Relaxed point defects in Sr3Ga2P4 (C2/c)

Each is one defect in a periodic cell, named by the atoms that it adds and removes. Nearby atoms may have rearranged, and its site needn't be the most stable one. Unless it was free, the lattice is the bulk crystal's, which may come from another functional.

P in place of one Sr atom (Ga12P25Sr17, charge +1), loosely relaxed in r2SCAN:
54
Lattice="0 10.2178 0 -6.6496 5.1089 6.6621 13.156 0 6.6583" pbc="T T T"
P 0.298 10.84 2.018
P -1.576 9.655 2.597
P 4.443 4.243 2.822
Ga 2.692 8.811 2.846
Sr 4.966 1.31 3.049
Sr -1.641 6.483 3.065
P 4.977 8.366 3.182
P -1.616 3.44 3.279
Sr 1.456 3.636 3.291
P 1.517 6.844 3.49
P 1.959 10.896 3.707
Ga -2.578 11.53 3.828
Ga 3.841 6.255 3.915
Sr 6.568 4.083 4.988
Sr -0.037 9.162 5.068
P 11.04 0.828 6.067
Ga 9.315 6.291 6.117
P -2.104 11.128 6.132
Ga 2.52 11.459 6.149
P 4.461 5.936 6.158
Ga -4.054 6.443 6.153
Sr -1.626 3.862 6.393
P 4.857 12.005 6.375
P -1.699 6.938 6.51
P 11.63 6.904 6.469
Sr 4.926 8.903 6.469
Sr 11.706 3.583 6.736
P -5.023 8.547 6.733
P 1.465 3.298 6.763
Sr 1.568 6.388 6.897
P 8.236 8.391 6.917
Sr 8.198 11.528 6.88
Sr -5.045 11.569 6.866
Ga 10.567 8.996 7.072
Ga 3.813 3.86 7.161
P 8.695 4.254 7.178
Ga -2.739 9.064 7.193
P 2.011 9.371 7.166
P -4.971 14.735 7.419
Sr 6.556 6.094 8.312
Sr -0.1 11.218 8.364
P 4.421 4.235 9.422
Ga 9.238 3.939 9.463
Ga 2.641 8.995 9.451
P 4.954 8.386 9.816
Sr 4.914 11.505 9.814
P 1.481 6.931 10.099
P 8.203 12.038 10.139
Sr 8.068 8.952 10.235
Sr 1.561 14.013 10.278
P 8.619 6.012 10.522
Ga 3.808 6.315 10.489
P 2.016 11.054 10.506
Sr 6.488 14.387 11.597

P in place of one Sr atom (Ga12P25Sr17, charge -1), relaxed in r2SCAN:
54
Lattice="0 10.2178 0 -6.6496 5.1089 6.6621 13.156 0 6.6583" pbc="T T T"
Sr 0.224 1.364 1.747
Sr 4.979 1.196 2.794
P 4.13 4.098 2.762
Ga 2.731 9.064 2.809
P -2.025 9.441 2.793
P -1.723 3.324 3.044
Sr -1.57 6.413 3.067
P 2.197 3.114 3.33
P 4.987 8.338 3.307
P 1.538 7.094 3.488
Ga -2.744 11.478 3.815
Ga 3.722 6.279 3.926
P 2.225 11.296 4.084
Sr 0.007 9.333 4.946
Sr 6.422 3.972 4.985
Ga -3.915 6.358 5.953
Sr -1.537 3.767 6.104
Ga 9.208 6.315 6.123
P -2.13 11.091 6.123
P 11.08 0.862 6.216
P 4.403 5.871 6.158
Sr 11.503 3.799 6.367
P -1.588 6.94 6.351
P -5.052 8.44 6.408
Ga 2.624 11.5 6.411
P 11.549 6.922 6.533
Sr 4.863 8.913 6.452
Sr 1.519 6.33 6.732
P 4.967 12.02 6.707
P 8.131 8.39 6.826
Ga -2.811 8.981 7.02
Sr -5.008 11.495 7.03
Sr 8.152 11.517 6.955
P 8.557 4.242 7.091
Ga 10.475 9.006 7.22
P 1.944 9.349 7.229
P 1.473 13.463 7.206
P -4.433 14.588 7.2
Ga 3.802 3.864 7.362
Sr 6.478 6.075 8.312
Sr -0.193 11.196 8.421
Ga 9.152 3.854 9.356
Ga 2.564 8.933 9.471
P 4.455 4.27 9.604
P 4.9 8.376 9.814
Sr 4.888 11.524 9.863
Sr 8.165 8.92 10.049
P 1.446 6.872 10.148
P 8.056 12.027 10.169
Sr 1.525 13.974 10.298
P 8.613 5.927 10.387
P 1.945 10.983 10.534
Ga 3.807 6.323 10.606
Sr 6.578 14.351 11.745

P in place of one Sr atom (Ga12P25Sr17, charge -3), relaxed in r2SCAN:
54
Lattice="0 10.2178 0 -6.6496 5.1089 6.6621 13.156 0 6.6583" pbc="T T T"
P -1.051 1.889 2.716
Ga 2.837 8.973 2.743
Sr 5.138 1.326 2.78
P 4.517 4.23 2.814
P -2.522 9.14 2.778
Sr -1.667 6.575 3.137
P 5.154 8.309 3.078
Sr 1.487 3.52 3.318
P -1.574 3.859 3.365
P 1.635 6.955 3.43
Ga 3.931 6.279 3.829
P 2.492 11.033 3.81
Ga -2.833 11.179 3.819
Sr -0.007 9.63 4.478
Sr 6.625 3.987 4.992
P 10.877 0.809 6.121
P 4.517 5.923 6.114
Ga 9.259 6.245 6.064
P -2.125 11.068 6.1
Ga 2.829 11.446 6.082
Ga -3.967 6.363 6.179
Sr 4.964 8.92 6.198
Sr -1.58 3.805 6.434
P -1.6 6.998 6.366
P 11.553 6.894 6.463
Sr 1.558 6.465 6.6
P 8.033 8.314 6.647
P 1.612 3.266 6.743
P 5.103 12.023 6.689
P -4.997 8.476 6.821
Sr 11.665 3.534 6.884
Sr -5.016 11.566 6.921
P 2.07 9.383 7.006
Ga 10.336 8.939 7.136
Ga 3.903 3.877 7.24
P 8.662 4.222 7.209
Ga -2.689 9.037 7.159
Sr 8.164 11.465 7.205
P -4.459 14.501 7.191
Sr -0.014 11.129 8.236
Sr 6.524 6.12 8.319
Ga 2.631 8.97 9.283
P 4.466 4.265 9.505
Ga 9.203 4.007 9.552
P 4.903 8.373 9.832
P 1.473 6.907 9.896
Sr 4.933 11.517 9.913
Sr 1.57 13.998 10.172
P 8.138 12.117 10.268
Sr 7.91 8.85 10.404
P 2.006 10.99 10.438
Ga 3.744 6.315 10.536
P 8.49 6.002 10.567
Sr 6.47 14.461 11.881

P in place of one Sr atom (Ga12P25Sr17, charge -2, atomic moments summing to 0.5 μB), loosely relaxed in r2SCAN:
54
Lattice="0 10.2178 0 -6.6496 5.1089 6.6621 13.156 0 6.6583" pbc="T T T"
P -1.099 1.845 2.577
Sr 5.1 1.325 2.818
P 4.516 4.249 2.772
Ga 2.818 8.978 2.751
P -2.477 9.098 2.827
Sr -1.663 6.534 3.102
P 5.133 8.326 3.096
P -1.561 3.787 3.245
Sr 1.514 3.549 3.254
P 1.635 6.94 3.44
Ga 3.93 6.282 3.837
P 2.408 11.039 3.827
Ga -2.857 11.149 3.794
Sr 0.014 9.472 4.573
Sr 6.604 4.012 4.993
P -2.077 11.095 6.042
P 4.519 5.933 6.129
Ga 9.246 6.267 6.076
Ga 2.8 11.459 6.098
P 10.928 0.814 6.238
Ga -3.959 6.365 6.172
Sr 4.961 8.929 6.215
Sr -1.576 3.82 6.425
P -1.582 6.981 6.371
P 11.555 6.895 6.473
Sr 11.659 3.635 6.642
Sr 1.579 6.457 6.649
P 8.044 8.33 6.685
P 5.078 12.048 6.69
P 1.604 3.286 6.759
P -4.981 8.489 6.775
Sr -4.98 11.578 6.911
P 2.08 9.378 7.046
Ga -2.665 9.049 7.107
Sr 8.139 11.485 7.14
P 8.673 4.23 7.21
Ga 10.344 8.924 7.189
P -4.44 14.506 7.191
Ga 3.89 3.899 7.272
Sr -0.008 11.154 8.237
Sr 6.514 6.109 8.334
Ga 2.623 8.969 9.326
Ga 9.173 3.973 9.548
P 4.46 4.288 9.563
P 4.905 8.38 9.895
Sr 4.923 11.538 9.895
P 1.479 6.908 9.981
P 8.13 12.087 10.24
Sr 1.556 14.001 10.169
Sr 7.925 8.833 10.341
P 2 11.002 10.455
P 8.513 5.98 10.56
Ga 3.755 6.337 10.608
Sr 6.479 14.45 11.895

P in place of one Ga atom (Ga11P25Sr18, charge +2), relaxed in r2SCAN:
54
Lattice="0 10.2178 0 -6.6496 5.1089 6.6621 13.156 0 6.6583" pbc="T T T"
Sr -0.074 1.02 1.677
P 4.496 4.258 2.825
P -2.159 9.391 2.802
Sr 5.003 1.303 2.927
Ga 2.736 8.952 2.864
Sr -1.66 6.425 3.047
P -1.61 3.283 3.155
P 5.048 8.387 3.214
Sr 1.579 3.831 3.445
P 1.571 6.935 3.529
Ga 3.899 6.307 3.895
Ga -2.747 11.448 3.881
P 2.142 11.062 3.975
Sr -0.121 9.207 4.945
Sr 6.582 4.074 4.97
P 11.031 0.831 6.126
Ga 9.237 6.314 6.111
Ga -3.944 6.353 6.145
P 2.671 11.424 6.079
P 4.458 5.924 6.174
P -2.156 11.06 6.154
Sr -1.724 3.788 6.298
Sr 11.534 3.787 6.391
Sr 5.046 8.839 6.403
P -1.601 6.933 6.478
P 11.562 6.911 6.504
P 4.777 11.976 6.498
P 1.622 3.083 6.651
Sr 1.572 6.471 6.821
P -5.07 8.4 6.847
P 8.127 8.381 6.833
Sr -5.047 11.557 6.934
P 2.105 9.527 7.055
Sr 8.237 11.499 7.073
Ga 3.85 3.903 7.246
P 8.624 4.242 7.162
Ga -2.745 8.996 7.211
Ga 10.45 8.969 7.183
P -4.55 14.549 7.29
Sr -0.101 11.246 8.34
Sr 6.556 6.093 8.359
Ga 9.219 3.88 9.443
Ga 2.674 9.065 9.419
P 4.41 4.265 9.499
P 4.952 8.408 9.814
Sr 4.922 11.541 9.849
P 1.509 6.987 9.983
P 8.088 12.051 10.192
Sr 8.134 8.886 10.293
Sr 1.559 14.044 10.384
P 8.632 5.929 10.531
Ga 3.811 6.365 10.507
P 1.999 11.075 10.484
Sr 6.535 14.337 11.69

P in place of one Ga atom (Ga11P25Sr18, charge +1, atomic moments summing to 0.4 μB), loosely relaxed in r2SCAN:
54
Lattice="0 10.2178 0 -6.6496 5.1089 6.6621 13.156 0 6.6583" pbc="T T T"
Sr -0.041 1.018 1.702
P 4.49 4.264 2.823
Ga 2.719 8.946 2.828
P -2.147 9.388 2.811
Sr 4.987 1.306 2.989
Sr -1.659 6.423 3.052
P -1.608 3.289 3.179
P 5.032 8.373 3.177
P 1.558 6.929 3.504
Sr 1.589 3.827 3.565
Ga 3.891 6.316 3.897
Ga -2.747 11.451 3.882
P 2.142 11.028 3.997
Sr 6.569 4.096 4.98
Sr -0.108 9.18 4.962
Ga 9.25 6.327 6.09
Ga -3.948 6.351 6.132
P 2.673 11.368 6.125
P 11.063 0.838 6.151
P 4.453 5.93 6.171
P -2.161 11.059 6.15
Sr 5.036 8.839 6.342
Sr -1.654 3.797 6.376
Sr 11.538 3.789 6.4
P -1.622 6.945 6.507
P 11.574 6.919 6.499
P 4.812 11.971 6.497
P 1.5 3.295 6.757
P -5.084 8.4 6.848
P 8.139 8.394 6.78
Sr 1.555 6.45 6.906
Sr -5.035 11.554 6.944
Sr 8.212 11.516 6.96
P 2.127 9.418 7.059
Ga 3.798 3.892 7.222
P 8.635 4.261 7.155
Ga -2.763 9 7.212
Ga 10.455 8.98 7.19
P -4.549 14.534 7.249
Sr 6.55 6.108 8.345
Sr -0.072 11.225 8.3
Ga 9.222 3.882 9.433
Ga 2.677 9.036 9.422
P 4.426 4.274 9.487
P 4.965 8.405 9.831
Sr 4.922 11.542 9.797
P 1.512 6.978 10.083
P 8.09 12.047 10.147
Sr 1.543 14.031 10.219
Sr 8.144 8.896 10.278
P 8.63 5.938 10.516
Ga 3.833 6.351 10.535
P 2.009 11.064 10.467
Sr 6.532 14.339 11.673

Sr in place of one P atom (Ga12P23Sr19, charge +1), loosely relaxed in r2SCAN:
54
Lattice="0 10.2178 0 -6.6496 5.1089 6.6621 13.156 0 6.6583" pbc="T T T"
Sr -0.056 0.974 1.464
Sr -1.696 6.27 2.6
P -2.04 9.321 2.768
P 4.479 4.313 2.928
Ga 2.296 9.234 2.895
P 4.858 8.493 3.207
Sr 4.903 1.319 3.297
P -1.464 3.17 3.338
P 1.471 6.872 3.315
Sr 1.633 4.055 3.484
Ga 3.813 6.443 3.886
Ga -2.711 11.34 3.883
Sr 0.452 11.563 4.86
Sr -0.278 8.524 5.029
Sr 6.659 4.148 5.053
Ga 3.069 11.599 5.957
P 11.101 0.846 6.054
Sr 11.592 3.779 6.074
P 4.451 5.959 6.142
Ga -3.966 6.295 6.115
Ga 9.326 6.351 6.069
P -2.082 10.915 6.161
P 11.657 6.95 6.306
Sr 4.944 8.9 6.392
Sr -1.726 3.853 6.657
P 5.268 12.122 6.684
P 1.491 3.35 6.814
P -5.071 8.391 6.826
P 8.199 8.387 6.796
Sr -4.981 11.558 6.836
P -1.708 6.822 6.858
Sr 8.255 11.552 6.922
P 2.001 9.476 6.972
Ga 10.521 8.992 7.108
P -4.631 14.471 7.112
Ga 3.875 3.885 7.199
P 8.843 4.286 7.197
Sr 1.653 6.412 7.165
Ga -2.768 8.929 7.358
Sr 6.568 6.078 8.293
Sr -0.068 11.21 8.429
Ga 2.575 9.036 9.296
Ga 9.322 3.809 9.486
P 4.384 4.303 9.469
P 4.932 8.397 9.661
Sr 4.943 11.564 9.693
Sr 8.206 8.845 10.149
P 8.177 11.993 10.124
P 1.492 6.993 10.191
Sr 1.492 14.024 10.257
P 8.744 5.92 10.465
Ga 3.802 6.37 10.46
P 2.063 11.069 10.465
Sr 6.571 14.334 11.55

Sr in place of one P atom (Ga12P23Sr19, charge +3), loosely relaxed in r2SCAN:
54
Lattice="0 10.2178 0 -6.6496 5.1089 6.6621 13.156 0 6.6583" pbc="T T T"
Sr -0.005 0.918 1.579
Ga 2.535 9.221 2.821
P -2.139 9.383 2.758
P 4.243 4.023 2.877
Sr 1.311 4.141 2.978
Sr -1.698 6.457 2.956
P -1.592 3.243 3.052
P 1.49 7.003 3.34
P 4.882 8.393 3.259
Ga -2.725 11.417 3.811
Ga 3.727 6.342 3.881
Sr -0.116 9.148 4.893
Sr 6.485 3.969 4.952
Sr 2.69 11.752 5.018
Ga -3.963 6.326 5.958
P 11.036 0.828 6.143
P 4.428 5.921 6.094
Ga 9.295 6.373 6.063
P -2.136 11.011 6.098
Sr -1.656 3.739 6.171
P -1.613 6.927 6.245
Sr 11.533 3.732 6.339
P 11.596 6.929 6.476
Sr 4.979 8.883 6.472
P -5.11 8.396 6.662
Sr -5.008 11.648 6.744
Sr 1.587 6.459 6.84
P 8.13 8.364 6.772
P 8.643 4.271 6.999
Sr 8.196 11.522 7
P 4.916 12.017 6.97
P 1.451 3.324 7.081
Ga -2.804 8.921 7.122
Ga 10.447 8.987 7.148
P 1.974 9.507 7.108
P -4.457 14.542 7.095
Ga 3.814 3.992 7.307
Ga 2.714 11.593 8.018
Sr 6.499 6.03 8.263
Sr -0.399 11.147 8.398
Sr -1.532 6.229 9.121
Ga 9.227 3.874 9.31
Ga 2.62 8.813 9.361
P 4.387 4.232 9.551
P 4.921 8.328 9.762
P 1.426 6.866 10.096
Sr 8.135 8.851 10.123
Sr 5.156 11.497 10.078
P 8.151 12.063 10.13
P 2.072 10.98 10.3
Sr 1.458 14.008 10.318
P 8.629 5.926 10.354
Ga 3.796 6.286 10.545
Sr 6.558 14.42 11.624

Sr in place of one P atom (Ga12P23Sr19, charge +5), relaxed in r2SCAN:
54
Lattice="0 10.2178 0 -6.6496 5.1089 6.6621 13.156 0 6.6583" pbc="T T T"
Sr -0.2 1.018 1.513
Ga 2.89 8.6 2.5
P -2.15 9.396 2.764
P 4.246 3.978 2.899
Sr -1.744 6.459 2.897
P -1.6 3.25 3.049
Sr 1.289 4.117 2.989
P 1.533 6.96 3.395
P 4.974 8.37 3.373
Ga -2.749 11.423 3.83
Ga 3.781 6.192 3.984
Sr -0.183 9.142 4.925
Sr 6.545 3.972 4.956
Sr 2.842 11.68 4.99
Ga -3.898 6.402 5.998
P 10.979 0.833 6.099
Sr -1.651 3.762 6.082
P 4.501 5.917 6.15
Ga 9.291 6.377 6.064
P -2.174 11.038 6.125
P -1.576 6.938 6.246
Sr 11.507 3.75 6.276
P 11.594 6.942 6.46
Sr 5.006 8.892 6.576
P -5.104 8.399 6.688
Sr -5.074 11.6 6.65
Sr 1.655 6.476 6.838
P 8.13 8.361 6.789
P 1.489 3.299 6.963
P 8.666 4.282 7.029
P 1.986 9.523 7.038
Sr 8.18 11.544 7.042
P 4.934 12.026 6.951
Ga -2.805 8.947 7.147
Ga 10.429 8.992 7.141
Ga 3.841 3.979 7.294
P -4.513 14.684 7.282
Ga 2.719 11.597 7.974
Sr 6.549 6.013 8.304
Sr -0.366 11.145 8.371
Sr -1.33 6.268 9.088
Ga 9.225 3.88 9.34
Ga 2.634 8.828 9.321
P 4.406 4.237 9.538
P 4.932 8.343 9.748
P 1.467 6.876 10.064
Sr 8.124 8.84 10.12
Sr 5.141 11.515 10.055
P 8.139 12.083 10.169
P 2.08 10.983 10.263
Sr 1.549 14.006 10.347
P 8.635 5.902 10.449
Ga 3.808 6.304 10.493
Sr 6.512 14.415 11.639

Sr in place of one P atom (Ga12P23Sr19, charge -1), loosely relaxed in r2SCAN:
54
Lattice="0 10.2178 0 -6.6496 5.1089 6.6621 13.156 0 6.6583" pbc="T T T"
Sr -0.326 1.025 1.628
Sr 2.81 1.568 2.316
P 4.354 4.116 2.844
P -2.199 9.356 2.874
Sr -1.666 6.379 3.106
Ga 2.638 8.941 3.128
P 5.095 8.244 3.204
P -1.611 3.274 3.306
P 1.472 6.819 3.543
Sr 5.422 1.13 3.651
Ga 3.818 6.249 3.902
Ga -2.786 11.446 3.95
Sr 1.363 3.892 4.136
Sr 0.044 9.325 4.904
Sr 6.582 4.183 5.017
Ga 2.66 11.484 5.681
Ga -4.008 6.273 5.945
P 11.024 0.821 6.115
Ga 9.289 6.32 6.125
Sr 11.515 3.805 6.232
P 4.365 5.878 6.178
P -2.168 11.061 6.198
Sr 4.944 8.858 6.414
P -1.689 6.935 6.492
P 11.602 6.918 6.558
P 5.118 12.056 6.617
P -5.117 8.343 6.73
Sr -1.702 14.019 6.687
P 8.139 8.356 6.805
Sr 8.145 11.533 6.908
P 1.407 3.419 7.084
P 8.689 4.253 7.143
Sr 1.507 6.515 7.051
Ga -2.77 9.011 7.137
P 2.105 9.443 7.051
Sr -5.057 11.516 7.101
Ga 10.43 8.962 7.233
Ga 3.776 3.791 7.252
P -4.631 14.528 7.256
Sr 6.518 6.039 8.287
Sr -0.03 11.12 8.329
Ga 2.672 9.017 9.345
Ga 9.243 3.861 9.418
P 4.464 4.265 9.505
Sr 4.958 11.55 9.672
P 4.973 8.372 9.753
P 8.086 12.032 10.133
P 1.555 6.978 10.18
Sr 8.085 8.885 10.183
Sr 1.59 13.927 10.234
P 8.566 5.937 10.398
Ga 3.84 6.321 10.51
P 2.092 11.023 10.487
Sr 6.547 14.28 11.676

Sr in place of one P atom (Ga12P23Sr19, charge +2, atomic moments summing to 0.5 μB), relaxed in r2SCAN:
54
Lattice="0 10.2178 0 -6.6496 5.1089 6.6621 13.156 0 6.6583" pbc="T T T"
Sr -0.023 0.942 1.57
Ga 2.52 9.232 2.796
P -2.142 9.381 2.766
P 4.248 4.05 2.879
Sr -1.712 6.449 2.959
P -1.597 3.237 3.077
Sr 1.312 4.135 3.111
P 4.879 8.418 3.219
P 1.484 7.011 3.35
Ga -2.737 11.413 3.833
Ga 3.741 6.362 3.87
Sr -0.124 9.135 4.929
Sr 6.492 3.939 4.968
Sr 2.714 11.678 5.068
Ga -3.983 6.331 5.972
P 11.034 0.816 6.122
P 4.453 5.952 6.072
Ga 9.269 6.339 6.087
P -2.15 11.009 6.112
Sr -1.643 3.746 6.204
Sr 11.529 3.735 6.341
P -1.639 6.93 6.269
P 11.585 6.919 6.47
Sr 4.983 8.913 6.464
P -5.117 8.4 6.712
Sr 1.593 6.481 6.821
P 8.133 8.366 6.768
Sr -5.025 11.634 6.771
P 5.042 12.034 6.807
P 1.43 3.406 6.902
Sr 8.175 11.52 6.994
P 8.656 4.252 7.058
Ga -2.811 8.929 7.146
Ga 10.445 8.978 7.147
P 1.99 9.503 7.114
P -4.485 14.535 7.08
Ga 3.821 3.967 7.218
Ga 2.746 11.642 8.05
Sr 6.501 6.037 8.254
Sr -0.35 11.157 8.385
Sr -1.455 6.264 9.148
Ga 9.217 3.85 9.343
Ga 2.611 8.844 9.376
P 4.387 4.225 9.489
P 4.926 8.341 9.77
Sr 5.097 11.501 10.019
P 1.46 6.86 10.08
Sr 8.123 8.845 10.147
P 8.132 12.03 10.148
Sr 1.491 13.973 10.258
P 8.617 5.919 10.369
P 2.008 10.939 10.43
Ga 3.806 6.278 10.514
Sr 6.533 14.387 11.603

Sr in place of one P atom (Ga12P23Sr19, charge +4, atomic moments summing to 0.3 μB), relaxed in r2SCAN:
54
Lattice="0 10.2178 0 -6.6496 5.1089 6.6621 13.156 0 6.6583" pbc="T T T"
Sr -0.081 0.961 1.546
Ga 2.669 8.929 2.657
P -2.143 9.39 2.763
P 4.231 4.02 2.893
Sr -1.732 6.46 2.926
P -1.596 3.249 3.045
Sr 1.289 4.136 2.967
P 4.883 8.4 3.323
P 1.488 6.987 3.36
Ga -2.733 11.425 3.814
Ga 3.733 6.282 3.934
Sr -0.154 9.134 4.924
Sr 6.501 3.974 4.965
Sr 2.727 11.714 5.027
Ga -3.946 6.37 5.971
P 11.009 0.833 6.131
Sr -1.645 3.751 6.125
P 4.447 5.93 6.124
Ga 9.29 6.381 6.066
P -2.154 11.027 6.105
Sr 11.522 3.739 6.319
P -1.612 6.931 6.261
P 11.593 6.937 6.468
Sr 4.973 8.901 6.536
P -5.106 8.404 6.673
Sr -5.037 11.624 6.685
P 8.124 8.37 6.782
Sr 1.603 6.474 6.858
P 1.458 3.319 7.046
P 8.65 4.283 7.014
Sr 8.182 11.541 7.009
P 4.911 12.027 6.958
Ga -2.804 8.94 7.136
Ga 10.436 8.991 7.149
P 1.963 9.516 7.09
P -4.485 14.583 7.122
Ga 3.818 3.99 7.301
Ga 2.71 11.598 8.007
Sr 6.516 6.027 8.282
Sr -0.393 11.156 8.384
Sr -1.424 6.263 9.118
Ga 9.225 3.874 9.321
Ga 2.615 8.825 9.355
P 4.385 4.24 9.543
P 4.917 8.342 9.761
P 1.439 6.874 10.1
Sr 8.128 8.846 10.118
Sr 5.142 11.508 10.064
P 8.144 12.069 10.145
P 2.067 10.986 10.29
Sr 1.496 14.01 10.33
P 8.626 5.913 10.394
Ga 3.801 6.297 10.528
Sr 6.52 14.417 11.62

Sr in place of one Ga atom (Ga11P24Sr19, charge -1), loosely relaxed in r2SCAN:
54
Lattice="0 10.2178 0 -6.6496 5.1089 6.6621 13.156 0 6.6583" pbc="T T T"
Sr -0.036 0.916 1.559
Ga 2.666 8.929 2.598
P -2.117 9.365 2.839
Sr 5.013 1.253 2.919
P 4.427 4.22 2.866
Sr -1.632 6.419 3.045
P -1.587 3.262 3.15
P 4.938 8.347 3.229
Sr 1.512 3.761 3.271
P 1.516 6.888 3.386
P 2.07 11.014 3.456
Ga 3.807 6.303 3.921
Ga -2.699 11.425 3.897
Sr 0.051 9.205 4.946
Sr 6.55 4.063 5.051
Ga -3.937 6.324 6.05
Ga 9.276 6.351 6.129
Sr 2.603 11.672 6.103
P 11.086 0.844 6.167
P 4.442 5.961 6.179
P -2.076 11.042 6.161
Sr -1.57 3.787 6.36
Sr 11.556 3.793 6.362
P -1.642 6.945 6.452
P 11.608 6.943 6.512
Sr 4.903 8.924 6.486
P -5.068 8.411 6.731
P 8.138 8.399 6.846
Sr -5.007 11.53 6.806
P 5.279 12.174 6.787
Sr 1.536 6.467 6.92
Sr 8.217 11.561 6.967
P -4.49 14.415 6.976
P 1.333 3.661 7.219
P 8.702 4.29 7.163
Ga -2.732 8.985 7.199
Ga 10.463 8.994 7.214
P 1.939 9.231 7.3
Ga 3.828 3.957 7.35
Sr 6.517 6.065 8.32
Sr -0.127 11.191 8.445
Ga 9.253 3.873 9.426
Ga 2.584 8.923 9.506
P 4.423 4.303 9.584
P 4.952 8.38 9.844
Sr 4.928 11.539 9.801
Sr 8.126 8.888 10.164
P 8.14 12.022 10.159
P 1.479 6.893 10.302
Sr 1.502 14.021 10.287
P 8.638 5.949 10.441
P 2.033 11.033 10.533
Ga 3.799 6.337 10.592
Sr 6.535 14.324 11.617

Ga in place of one P atom (Ga13P23Sr18, charge -2), loosely relaxed in r2SCAN:
54
Lattice="0 10.2178 0 -6.6496 5.1089 6.6621 13.156 0 6.6583" pbc="T T T"
Sr -0.005 1.007 1.672
P 4.548 4.292 2.836
Ga 2.697 8.969 2.792
P -2.142 9.377 2.829
Sr 4.935 1.328 2.933
Sr -1.615 6.396 3.113
P -1.625 3.268 3.176
P 5.033 8.396 3.218
Sr 1.612 3.792 3.455
P 1.586 6.925 3.527
Ga 3.914 6.312 3.911
P 2.1 11.042 3.854
Ga -2.729 11.453 3.918
Sr 6.565 4.082 4.983
Sr -0.049 9.207 4.996
Ga 9.242 6.332 6.087
Ga 2.67 11.445 6.119
P 11.035 0.836 6.169
P 4.485 5.95 6.193
Ga -4.009 6.414 6.171
P -2.056 11.111 6.151
Sr -1.674 3.832 6.335
Sr 11.553 3.807 6.406
Sr 4.942 8.909 6.395
P -1.571 6.906 6.472
P 11.55 6.954 6.522
P 4.988 12.032 6.572
P 1.558 3.291 6.808
P 8.102 8.39 6.782
Ga -5.227 8.474 6.814
Sr 1.555 6.41 6.863
Sr -5.024 11.493 6.901
Sr 8.154 11.525 6.947
P 8.624 4.253 7.117
P 2.042 9.372 7.15
Ga 3.866 3.882 7.245
Ga -2.849 9.024 7.168
Ga 10.428 8.988 7.212
P -4.516 14.44 7.19
Sr 6.556 6.098 8.346
Sr -0.078 11.231 8.305
Ga 9.23 3.877 9.398
Ga 2.623 8.976 9.405
P 4.443 4.261 9.526
P 4.927 8.377 9.812
Sr 4.958 11.517 9.816
P 1.489 6.913 10.118
P 8.095 12.04 10.133
Sr 1.529 14.011 10.225
Sr 8.125 8.877 10.269
P 8.659 5.903 10.481
P 2.036 11.047 10.466
Ga 3.813 6.328 10.558
Sr 6.568 14.353 11.693

Ga in place of one Sr atom (Ga13P24Sr17, charge +1), relaxed in r2SCAN:
54
Lattice="0 10.2178 0 -6.6496 5.1089 6.6621 13.156 0 6.6583" pbc="T T T"
Sr 0.033 1.166 1.698
Ga 2.74 9.042 2.681
P -2.084 9.405 2.816
Sr 5.076 1.25 2.908
P 4.13 4.247 2.891
P -1.688 3.268 3.085
Sr -1.581 6.396 3.058
P 5.048 8.423 3.199
P 1.578 7.129 3.513
Ga 3.789 6.437 3.95
P 2.132 11.119 3.889
Ga -2.765 11.443 3.87
Ga 2.465 3.198 4.157
Sr 6.555 4.068 4.954
Sr -0.076 9.273 4.994
Ga -3.966 6.336 6.014
P 11.039 0.831 6.136
Sr -1.726 3.787 6.137
P 4.5 5.965 6.148
Ga 9.221 6.336 6.108
P -2.188 11.051 6.206
Ga 2.747 11.336 6.196
P 1.653 3.319 6.401
Sr 11.51 3.789 6.365
P -1.628 6.936 6.47
P 11.546 6.923 6.508
Sr 4.967 8.896 6.496
P -5.112 8.372 6.616
P 5.005 12.028 6.561
Sr 1.57 6.433 6.818
P 8.121 8.393 6.885
Sr -5.077 11.492 7.049
Sr 8.184 11.543 7.033
P 8.592 4.261 7.098
Ga -2.877 8.935 7.143
P -4.556 14.523 7.131
Ga 3.919 3.907 7.201
Ga 10.468 8.992 7.221
P 1.98 9.379 7.191
Sr 6.528 6.085 8.342
Sr -0.138 11.263 8.336
Ga 9.188 3.857 9.378
Ga 2.615 9.006 9.442
P 4.359 4.265 9.48
P 4.921 8.4 9.814
Sr 4.916 11.537 9.81
P 1.472 6.938 10.066
Sr 8.148 8.894 10.18
P 8.064 12.028 10.158
P 8.639 5.922 10.419
Ga 3.802 6.35 10.524
P 1.975 11.079 10.464
Sr 1.563 14.051 10.53
Sr 6.528 14.321 11.659

Ga in place of one Sr atom (Ga13P24Sr17, charge -1), relaxed in r2SCAN:
54
Lattice="0 10.2178 0 -6.6496 5.1089 6.6621 13.156 0 6.6583" pbc="T T T"
Sr 0.027 1.166 1.755
P 4.336 4.242 2.849
Ga 2.667 9.064 2.835
P -2.113 9.369 2.844
Sr 4.956 1.294 3.025
P -1.755 3.256 3.146
Sr -1.572 6.34 3.147
P 5.005 8.398 3.213
Ga 1.83 3.646 3.6
P 1.552 7.024 3.553
Ga 3.818 6.347 3.91
P 2.069 11.189 3.89
Ga -2.802 11.422 3.887
Sr 6.516 4.055 4.983
Sr -0.04 9.273 4.991
Ga -3.962 6.292 6.074
Ga 9.226 6.312 6.112
P 11.061 0.82 6.197
P 4.452 5.918 6.172
P -2.194 11.036 6.179
Ga 2.637 11.464 6.179
Sr -1.641 3.753 6.298
Sr 11.502 3.783 6.401
Sr 4.917 8.891 6.408
P -1.633 6.904 6.493
P 11.554 6.896 6.564
P 4.972 12.017 6.562
P -5.082 8.357 6.69
Sr 1.534 6.356 6.77
P 8.12 8.376 6.808
Sr 8.144 11.499 6.932
P 1.533 3.257 6.967
P 8.583 4.24 7.124
Sr -5.044 11.457 7.136
Ga -2.797 8.942 7.195
Ga 10.444 8.968 7.247
P 2.012 9.356 7.169
P -4.552 14.482 7.204
Ga 3.846 3.865 7.278
Sr 6.516 6.09 8.343
Sr -0.129 11.194 8.355
Ga 9.141 3.833 9.401
Ga 2.603 8.959 9.431
P 4.447 4.254 9.549
P 4.927 8.371 9.849
Sr 4.902 11.505 9.773
P 1.484 6.9 10.118
P 8.02 11.985 10.128
Sr 8.133 8.878 10.224
Sr 1.525 13.995 10.224
P 8.608 5.908 10.465
P 1.998 11.021 10.497
Ga 3.812 6.313 10.586
Sr 6.54 14.278 11.721
